Relaxed structures: amorphous SiO2/HfO2 with an oxide layer of 75% Y and 25% Ca

Each slab has the added oxide between SiO2 below and HfO2 above. Learned potentials melted, quenched and relaxed it. DFT then relaxed only its middle, for up to 12 steps.

A slab (Ca2Hf24O107Si24Y6), relaxed in r2SCAN:
163
Lattice="10.5 0 0 0 10.5 0 0 0 29" pbc="T T F"
O 7.371 4.934 5.199
O 4.651 5.591 5.171
O 1.428 1.684 5.446
O 9.384 2.866 5.44
O 2.756 3.813 5.407
O 6.246 7.569 5.385
O 9.777 0.232 5.71
Si 6.162 5.963 5.688
O 4.251 1.66 5.872
Si 10.389 1.69 6.014
Si 8.045 3.649 6.027
Si 3.29 5.213 5.989
O 2.093 6.323 6.002
O 6.211 10.37 6.011
Si 2.782 2.344 6.095
O 6.855 2.518 6.05
O 8.3 8.687 6.159
O 0.492 8.458 6.349
Si 6.706 8.83 6.331
Si 5.757 1.38 6.486
Si 9.676 9.382 6.594
Si 1.117 7.121 7.04
O 6.214 5.723 7.293
O 8.59 4.231 7.467
O 3.717 4.89 7.519
O 10.267 6.33 7.526
O 10.495 1.789 7.646
O 2.528 2.356 7.713
O 6.161 8.542 7.828
O 5.701 1.542 8.098
O 9.468 9.701 8.165
O 0.676 4.146 8.331
Si 9.78 4.975 8.292
Si 5.046 5.304 8.325
O 2.06 7.514 8.311
Si 1.121 2.605 8.487
O 5.376 3.983 9.208
O 4.92 6.642 9.277
Si 5.641 8.109 9.268
Si 5.703 2.409 9.475
Si 10.015 9.301 9.606
O 9.1 5.19 9.71
Si 1.558 8.165 9.718
O 4.645 9.308 9.726
O 1.106 9.783 9.712
O 10.462 7.737 9.854
O 1.085 2.311 10.1
O 4.621 1.53 10.331
O 7.119 2.349 10.253
O 6.931 8.088 10.275
Si 4.801 0.015 10.832
O 8.973 9.771 10.762
O 2.505 7.857 10.979
Si 9.331 5.02 11.289
Si 7.487 9.229 11.29
O 6.32 10.329 11.425
Si 1.368 3.206 11.485
O 0.349 4.519 11.541
O 2.827 3.756 11.597
Si 7.513 2.537 11.849
O 9.066 6.471 11.914
O 3.654 10.192 11.906
O 8.291 4.001 11.96
O 8.558 1.429 12.343
Si 2.796 8.872 12.296
Ca 3.213 5.583 12.683
O 6.245 2.695 12.796
O 7.794 8.619 12.751
Y 10.233 0.355 12.914
O 0.85 2.348 12.854
O 1.386 9.355 12.892
Si 8.538 7.212 13.236
O 3.632 7.907 13.273
O 7.418 6.358 14.054
O 9.747 7.528 14.225
O 2.068 4.869 14.447
O 4.763 5.512 14.396
Y 6.266 3.992 14.486
Hf 0.852 3.427 14.745
Y 5.329 7.53 14.747
O 10.116 0.05 15.054
Ca 1.365 8.612 15.086
O 10.237 4.673 15.819
O 3.287 10.26 15.815
O 4.773 3.095 15.853
O 2.046 2.635 16.049
Y 8.823 6.467 15.988
O 7.616 0.416 16.137
Si 9.185 0.771 16.189
O 7.379 4.522 16.244
Y 3.456 5.062 16.25
O 3.664 7.337 16.158
O 6.956 8.092 16.23
O 9.787 2.281 16.281
Hf 3.69 1.557 16.482
O 0.08 7.842 16.762
Hf 7.095 9.438 17.631
O 5.321 0.158 17.655
Hf 10.295 3.811 17.745
Y 3.732 8.946 17.651
O 9.33 0.118 17.787
O 1.61 4.886 17.861
O 5.22 5.417 17.877
O 8.953 5.422 18.007
Hf 6.929 4.274 18.142
O 1.733 9.935 18.14
Hf 10.497 8.919 18.339
O 3.362 1.808 18.461
O 8.535 2.972 18.684
O 8.494 8.228 18.702
O 5.681 8.255 18.709
O 0.429 2.228 19.017
O 5.878 2.827 18.974
O 3.181 7.342 19.053
Hf 1.882 0.888 19.509
Hf 5.252 1.095 19.457
Hf 1.838 5.94 19.543
Hf 5.035 6.518 19.497
Hf 9.042 1.277 19.551
O 0.339 7.463 19.638
O 7.191 0.255 19.743
Hf 8.999 6.495 19.657
O 7.059 5.523 19.904
O 10.484 4.997 20.07
O 3.575 5.082 20.142
O 0.031 10.38 20.098
O 3.627 10.401 20.114
O 1.831 1.093 21.703
O 5.326 1.091 21.697
O 8.835 1.094 21.695
O 1.832 6.341 21.7
O 5.329 6.342 21.7
O 8.832 6.345 21.697
O 1.83 3.819 21.893
O 5.327 3.821 21.889
O 8.829 3.822 21.89
O 1.832 9.068 21.891
O 5.328 9.07 21.895
O 8.831 9.074 21.891
Hf 0.079 4.939 22.183
Hf 3.578 4.94 22.184
Hf 7.078 4.939 22.183
Hf 0.083 10.19 22.184
Hf 3.579 10.189 22.189
Hf 7.079 10.188 22.182
Hf 1.829 2.355 23.285
Hf 5.327 2.354 23.278
Hf 8.829 2.353 23.278
Hf 1.83 7.604 23.282
Hf 5.329 7.603 23.283
Hf 8.83 7.606 23.279
O 7.08 1.064 23.648
O 0.08 1.065 23.655
O 3.58 1.066 23.657
O 0.077 3.506 23.708
O 3.579 3.507 23.711
O 7.076 3.504 23.704
O 0.08 6.316 23.651
O 3.579 6.314 23.655
O 7.081 6.315 23.651
O 0.08 8.757 23.709
O 3.578 8.756 23.715
O 7.08 8.755 23.708

A slab (Ca2Hf24O107Si24Y6), relaxed in r2SCAN:
163
Lattice="10.5 0 0 0 10.5 0 0 0 29" pbc="T T F"
O 0.847 8.879 5.244
O 0.932 1.259 5.459
O 0.265 6.257 5.57
O 2.784 7.264 5.586
Si 1.23 7.497 6.014
Si 0.783 10.255 6.095
O 1.045 3.868 6.164
O 8.918 4.305 6.233
O 5.348 8.243 6.196
O 4.71 5.647 6.324
Si 4.135 7.156 6.443
Si 10.377 4.962 6.477
Si 1.398 2.364 6.588
O 9.794 10.191 6.691
O 8.168 1.87 6.814
O 2.973 2.084 6.89
O 4.761 0.127 6.98
O 6.418 3.913 7.011
O 2.071 10.156 7.113
Si 7.937 3.423 7.187
O 7.31 9.97 7.196
Si 5.804 9.42 7.264
Si 8.584 0.428 7.438
Si 3.33 0.616 7.519
Si 5.347 4.935 7.639
O 1.03 7.616 7.643
O 0.608 2.029 7.969
O 10.328 5.417 8.039
O 3.703 7.353 8.001
O 4.253 4.157 8.548
O 5.888 6.121 8.661
O 8.192 3.64 8.761
Si 0.256 6.779 8.808
O 5.713 8.797 8.768
O 9.165 0.664 8.96
O 3.46 0.611 9.127
Si 4.938 7.411 9.058
O 9.266 7.419 9.237
Si 0.301 1.85 9.522
O 7.073 1.499 10.018
Si 7.354 3.137 10.103
O 1.173 0.701 10.235
Si 4.217 3.838 10.177
O 1.081 6.688 10.178
Si 8.26 0.466 10.393
O 0.298 3.121 10.409
Si 2.768 0.949 10.485
O 5.841 3.626 10.454
O 8.137 9.416 10.466
O 3.191 2.54 10.579
O 4.568 7.5 10.601
Si 8.592 7.862 10.662
O 7.12 7.326 11.162
O 8.299 3.518 11.344
O 3.68 4.759 11.348
O 9.05 1.048 11.648
O 3.266 0.082 11.688
Si 5.7 7.974 11.669
Si 0.757 6.978 11.822
O 9.684 7.581 11.801
O 5.681 9.592 11.937
Y 1.728 3.767 12.206
Si 8.845 2.468 12.492
O 0.746 5.519 12.526
O 1.722 7.973 12.553
Si 4.527 10.463 12.734
O 4.93 1.468 13.143
O 5.2 7.387 13.063
O 10.29 2.652 13.22
Ca 5.427 3.659 13.156
O 7.62 2.465 13.524
O 6.706 5.349 13.824
O 3.192 3.283 14.091
O 3.925 9.912 14.111
Si 5.744 6.536 14.327
Ca 2.807 7.964 14.417
O 8.897 0.392 14.96
O 1.83 0.85 14.961
Hf 3.732 1.465 15.007
Hf 0.068 1.69 15.11
O 4.363 6.131 15.059
O 6.662 7.403 15.344
Hf 7.345 1.741 15.476
Y 8.2 5.121 15.502
O 9.486 6.866 15.587
O 5.62 0.679 15.737
O 5.974 3.308 15.678
Y 8.522 8.757 15.671
O 8.974 3.083 15.906
O 0.945 3.373 15.863
Y 2.695 4.71 15.872
O 1.693 6.661 16.009
O 3.578 2.411 16.966
O 10.352 1.212 17.163
O 6.888 5.211 17.303
Hf 0.235 6.824 17.339
Y 5.65 7.075 17.441
O 7.197 8.871 17.373
O 7.607 1.56 17.46
O 9.452 5.203 17.549
O 9.803 8.64 17.521
O 4.202 8.746 17.484
Hf 5.479 3.65 17.61
O 4.16 5.232 17.582
Hf 10.456 3.388 17.662
Y 5.707 10.386 17.764
O 1.449 4.731 18.045
O 1.824 10.245 18.425
Si 0.485 0.637 18.537
O 5.404 1.874 18.649
O 1.764 7.218 18.797
O 1.213 2.113 18.941
Hf 3.281 1.781 19.012
Hf 8.088 5.357 19.121
Hf 3.046 8.735 19.088
Hf 8.36 8.733 19.074
Hf 2.922 5.487 19.185
O 7.051 7.094 19.179
Hf 7.456 1.904 19.382
O 9.255 3.377 19.44
O 6.685 3.828 19.359
O 9.844 0.065 19.549
O 7.134 10.391 19.524
O 3.844 3.614 19.584
O 4.24 7.032 19.603
O 9.545 6.95 19.593
O 4.133 10.489 19.612
O 3.098 1.777 21.254
O 8.345 1.775 21.25
O 3.093 5.268 21.256
O 8.343 5.268 21.258
O 3.097 8.768 21.257
O 8.345 8.765 21.256
O 5.622 1.77 21.446
O 0.371 1.771 21.451
O 0.369 5.27 21.459
O 5.62 5.269 21.453
O 0.371 8.768 21.454
O 5.621 8.769 21.451
Hf 4.509 0.02 21.74
Hf 9.759 0.02 21.737
Hf 4.505 3.519 21.739
Hf 9.756 3.519 21.743
Hf 4.506 7.017 21.74
Hf 9.756 7.019 21.746
Hf 1.843 1.77 22.838
Hf 7.093 1.77 22.834
Hf 1.842 5.268 22.843
Hf 7.091 5.268 22.841
Hf 1.842 8.768 22.841
Hf 7.091 8.768 22.839
O 3.136 0.022 23.209
O 8.385 0.022 23.204
O 3.134 3.519 23.212
O 8.385 3.518 23.215
O 3.133 7.019 23.211
O 8.383 7.019 23.216
O 0.696 0.02 23.264
O 5.946 0.021 23.264
O 0.693 3.518 23.27
O 5.943 3.518 23.264
O 0.693 7.021 23.274
O 5.943 7.02 23.267
